Relaxed surfaces of AsPSi2Mn4Co8 (P4/mmm)

Miller indices refer to the conventional cell with roughly a = 5.6 Å, c = 5.6 Å. A slab's termination, or an adsorbate's site, needn't be the most stable one. Unless it was free, the lattice is the bulk crystal's, which may come from another functional.

A (110) slab (3 As, 24 Co, 12 Mn, 3 P and 6 Si atoms, net moment 67.9 μB), relaxed in r2SCAN with the first 16 atoms held:
48
Lattice="5.6143 0 0 0 7.9497 0 0 0 24.2506" pbc="T T F"
As 0 0 11.115
Mn 2.807 0 11.115
Co 1.403 2.021 11.115
Co 4.212 2.021 11.115
P 0 3.975 11.115
Mn 2.807 3.975 11.115
Co 1.403 5.929 11.115
Co 4.212 5.929 11.115
Co 1.403 0 13.136
Co 4.212 0 13.136
Mn 0 1.987 13.102
Si 2.807 1.987 13.102
Co 1.403 3.975 13.069
Co 4.212 3.975 13.069
Mn 0 5.962 13.102
Si 2.807 5.962 13.102
As 0 3.975 7.021
Mn 2.807 0 7.058
Mn 2.807 3.975 7.077
Co 1.328 1.941 7.192
Co 4.286 1.941 7.192
Co 1.328 6.009 7.192
Co 4.286 6.009 7.192
P 0 0 7.298
Co 1.423 0 9.124
Co 4.192 0 9.124
Si 2.807 1.998 9.07
Si 2.807 5.951 9.07
Mn 0 1.998 9.152
Co 1.398 3.975 9.16
Co 4.216 3.975 9.16
Mn 0 5.952 9.152
Mn 2.807 0 15.047
Mn 2.807 3.975 15.047
Co 1.381 1.954 15.085
Co 4.233 1.954 15.085
Co 1.381 5.996 15.085
Co 4.233 5.996 15.085
P 0 0 15.172
As 0 3.975 15.186
Co 1.448 0 16.979
Co 4.167 0 16.979
Si 2.807 1.944 16.987
Si 2.807 6.006 16.987
Co 1.522 3.975 17.073
Co 4.093 3.975 17.073
Mn 0 1.994 17.268
Mn 0 5.955 17.268

A (101) slab (3 As, 24 Co, 12 Mn, 3 P and 6 Si atoms, net moment 68.2 μB), relaxed in r2SCAN with the first 16 atoms held:
48
Lattice="5.6213 0 0 0 7.9447 0 0 0 24.2444" pbc="T T F"
Co 1.429 1.992 11.112
Co 4.192 1.992 11.112
Si 0 3.962 11.13
Mn 2.811 3.962 11.13
Co 1.429 5.932 11.147
Co 4.192 5.932 11.147
As 0 7.935 11.13
Mn 2.811 7.935 11.13
Mn 0 1.974 13.116
Si 2.811 1.974 13.116
Co 1.429 3.977 13.1
Co 4.192 3.977 13.1
Mn 0 5.946 13.116
P 2.811 5.946 13.116
Co 1.429 7.915 13.132
Co 4.192 7.915 13.132
As 0 3.941 7.046
Mn 2.811 3.992 7.018
Mn 2.811 7.912 7.046
Co 1.323 5.97 7.21
Co 4.299 5.97 7.21
Si 0 0.009 7.29
Co 1.37 1.963 7.261
Co 4.251 1.963 7.261
Co 1.449 0.006 9.15
Co 4.172 0.006 9.15
P 2.811 1.993 9.064
Co 1.433 3.947 9.15
Co 4.189 3.947 9.15
Si 2.811 5.939 9.083
Mn 0 1.988 9.187
Mn 0 5.938 9.184
Co 1.408 1.954 15.106
Co 4.213 1.954 15.106
Mn 2.811 3.954 15.076
Co 1.415 5.961 15.075
Co 4.206 5.961 15.075
Mn 2.811 7.932 15.079
As 0 3.953 15.191
Si 0 7.932 15.165
P 2.811 1.952 16.979
Si 2.811 5.951 16.992
Co 1.497 0.016 17.058
Co 4.125 0.016 17.058
Co 1.514 3.919 17.091
Co 4.107 3.919 17.091
Mn 0 1.949 17.227
Mn 0 5.962 17.2

A (001) slab (2 As, 16 Co, 8 Mn, 2 P and 4 Si atoms, net moment 47.2 μB), relaxed in r2SCAN with the first 16 atoms held:
32
Lattice="5.6213 0 0 0 5.6213 0 0 0 24.1058" pbc="T T F"
Mn 0 0 9.947
Si 2.811 0 9.947
Si 0 2.811 9.947
Mn 2.811 2.811 9.947
Co 1.429 1.429 11.352
Co 4.192 1.429 11.352
Co 1.429 4.192 11.352
Co 4.192 4.192 11.352
As 0 0 12.754
Mn 2.811 0 12.754
Mn 0 2.811 12.754
P 2.811 2.811 12.754
Co 1.429 1.429 14.157
Co 4.192 1.429 14.157
Co 1.429 4.192 14.157
Co 4.192 4.192 14.157
Mn 2.811 0 7.036
Mn 0 2.811 7.036
As 0 0 7.079
P 2.811 2.811 7.328
Co 1.412 1.412 8.545
Co 4.209 1.412 8.545
Co 1.412 4.209 8.545
Co 4.209 4.209 8.545
Mn 0 0 15.506
Si 2.811 0 15.573
Si 0 2.811 15.573
Mn 2.811 2.811 15.691
Co 1.302 1.302 16.967
Co 4.319 1.302 16.967
Co 1.302 4.319 16.967
Co 4.319 4.319 16.967

A (102) slab (5 As, 40 Co, 20 Mn, 5 P and 10 Si atoms, net moment 116.2 μB), relaxed in r2SCAN with the first 28 atoms held:
80
Lattice="5.6213 0 0 0 12.5664 0 0 0 26.8385" pbc="T T F"
Si 0 6.277 11.525
Mn 2.811 6.277 11.525
Mn 0 12.56 11.525
P 2.811 12.56 11.525
Co 1.429 1.857 12.163
Co 4.192 1.857 12.163
Co 1.429 8.14 12.164
Co 4.192 8.14 12.164
Mn 0 3.762 12.781
Si 2.811 3.762 12.781
As 0 10.046 12.781
Mn 2.811 10.046 12.781
Co 1.429 5.668 13.399
Co 4.192 5.668 13.399
Co 1.429 11.951 13.397
Co 4.192 11.951 13.397
Si 0 1.248 14.037
Mn 2.811 1.248 14.037
Mn 0 7.531 14.037
P 2.811 7.531 14.037
Co 1.429 3.111 14.676
Co 4.192 3.111 14.676
Co 1.429 9.394 14.674
Co 4.192 9.394 14.674
As 0 5.017 15.292
Mn 2.811 5.017 15.292
Mn 0 11.3 15.292
Si 2.811 11.3 15.292
Co 1.409 11.849 7.239
Co 4.213 11.849 7.239
Mn 0 1.262 7.691
Mn 2.811 7.46 7.711
As 0 7.601 7.785
Si 2.811 1.114 7.854
Co 1.572 3.123 8.389
Co 4.05 3.123 8.389
Co 1.387 9.484 8.367
Co 4.234 9.484 8.367
Mn 0 5.045 8.759
Si 0 11.309 9.047
Mn 2.811 11.285 9.033
P 2.811 5.014 9.121
Co 1.429 6.882 9.641
Co 4.192 6.882 9.641
Co 1.419 0.605 9.702
Co 4.202 0.605 9.702
As 0 2.554 10.166
Si 2.811 8.811 10.235
Mn 2.811 2.504 10.31
Mn 0 8.785 10.256
Co 1.401 4.422 10.866
Co 4.22 4.422 10.866
Co 1.426 10.69 10.913
Co 4.195 10.69 10.913
Co 1.438 6.926 15.871
Co 4.183 6.926 15.871
Co 1.445 0.62 15.953
Co 4.176 0.62 15.953
Mn 0 2.503 16.505
P 2.811 2.459 16.637
Si 0 8.754 16.574
Mn 2.811 8.779 16.552
Co 1.451 4.367 17.147
Co 4.17 4.367 17.147
Co 1.397 10.648 17.187
Co 4.225 10.648 17.187
Mn 0 6.291 17.729
Si 2.811 6.252 17.772
As 0 0.022 17.888
Mn 2.811 12.512 18.053
Co 1.359 1.974 18.362
Co 4.262 1.974 18.362
Co 1.459 8.092 18.459
Co 4.162 8.092 18.459
P 2.811 9.894 18.828
Si 0 3.845 18.944
Mn 0 10.02 19.125
Mn 2.811 3.814 19.182
Co 1.295 5.771 19.578
Co 4.326 5.771 19.578
